Relaxed structures: Nb15V

Shear strain was applied to Nb15V between [001] and [100]. The strain is the decrease of the right angle between them, in hundredths of a radian. Indices refer to the conventional cell of the ordered crystal (Cmmm). On the cubic axes of the simpler crystal in which Nb and V aren't told apart, [001] is of the type <110> and [100] is of the type <100>. Only the atoms relaxed in the strained cells.

Nb15V (Cmmm), +2.25% shear strain between [001] and [100], relaxed in r2SCAN (VASP):
{"group": "C2/m", "cell": {"a": 6.582, "b": 9.263, "c": 9.291, "beta": 91.29}, "sites": [["Nb", "2a", 0, 0, 0], ["Nb", "2b", 0, 0.5, 0], ["Nb", "2d", 0, 0.5, 0.5], ["Nb", "4e", 0.25, 0.25, 0], ["Nb", "4f", 0.25, 0.25, 0.5], ["Nb", "4i", 0.2474, 0, 0.2562], ["Nb", "4i", 0.2484, 0, 0.7436], ["Nb", "8j", 0.0007, 0.2485, 0.7472], ["V", "2c", 0, 0, 0.5]]}

Nb15V (Cmmm), +2.25% shear strain between [001] and [100], relaxed in PBEsol (VASP):
{"group": "C2/m", "cell": {"a": 6.516, "b": 9.185, "c": 9.206, "beta": 91.29}, "sites": [["Nb", "2a", 0, 0, 0], ["Nb", "2b", 0, 0.5, 0], ["Nb", "2d", 0, 0.5, 0.5], ["Nb", "4e", 0.25, 0.25, 0], ["Nb", "4f", 0.25, 0.25, 0.5], ["Nb", "4i", 0.2478, 0, 0.2552], ["Nb", "4i", 0.2483, 0, 0.7444], ["Nb", "8j", 0.0004, 0.2486, 0.7474], ["V", "2c", 0, 0, 0.5]]}

Nb15V (Cmmm), +4.5% shear strain between [001] and [100], relaxed in r2SCAN (VASP):
{"group": "C2/m", "cell": {"a": 6.584, "b": 9.263, "c": 9.293, "beta": 92.58}, "sites": [["Nb", "2a", 0, 0, 0], ["Nb", "2b", 0, 0.5, 0], ["Nb", "2d", 0, 0.5, 0.5], ["Nb", "4e", 0.25, 0.25, 0], ["Nb", "4f", 0.25, 0.25, 0.5], ["Nb", "4i", 0.2468, 0, 0.2557], ["Nb", "4i", 0.2489, 0, 0.7436], ["Nb", "8j", 0.0014, 0.2486, 0.7471], ["V", "2c", 0, 0, 0.5]]}

Nb15V (Cmmm), +4.5% shear strain between [001] and [100], relaxed in PBEsol (VASP):
{"group": "C2/m", "cell": {"a": 6.517, "b": 9.185, "c": 9.208, "beta": 92.58}, "sites": [["Nb", "2a", 0, 0, 0], ["Nb", "2b", 0, 0.5, 0], ["Nb", "2d", 0, 0.5, 0.5], ["Nb", "4e", 0.25, 0.25, 0], ["Nb", "4f", 0.25, 0.25, 0.5], ["Nb", "4i", 0.2474, 0, 0.2549], ["Nb", "4i", 0.2485, 0, 0.7443], ["Nb", "8j", 0.0009, 0.2487, 0.7475], ["V", "2c", 0, 0, 0.5]]}

Nb15V (Cmmm), +6.75% shear strain between [001] and [100], relaxed in r2SCAN (VASP):
{"group": "C2/m", "cell": {"a": 6.586, "b": 9.263, "c": 9.296, "beta": 93.87}, "sites": [["Nb", "2a", 0, 0, 0], ["Nb", "2b", 0, 0.5, 0], ["Nb", "2d", 0, 0.5, 0.5], ["Nb", "4e", 0.25, 0.25, 0], ["Nb", "4f", 0.25, 0.25, 0.5], ["Nb", "4i", 0.2467, 0, 0.255], ["Nb", "4i", 0.2487, 0, 0.7435], ["Nb", "8j", 0.0016, 0.2487, 0.7473], ["V", "2c", 0, 0, 0.5]]}

Nb15V (Cmmm), +6.75% shear strain between [001] and [100], relaxed in PBEsol (VASP):
{"group": "C2/m", "cell": {"a": 6.519, "b": 9.185, "c": 9.211, "beta": 93.87}, "sites": [["Nb", "2a", 0, 0, 0], ["Nb", "2b", 0, 0.5, 0], ["Nb", "2d", 0, 0.5, 0.5], ["Nb", "4e", 0.25, 0.25, 0], ["Nb", "4f", 0.25, 0.25, 0.5], ["Nb", "4i", 0.2474, 0, 0.2544], ["Nb", "4i", 0.2482, 0, 0.7441], ["Nb", "8j", 0.0009, 0.2488, 0.7476], ["V", "2c", 0, 0, 0.5]]}
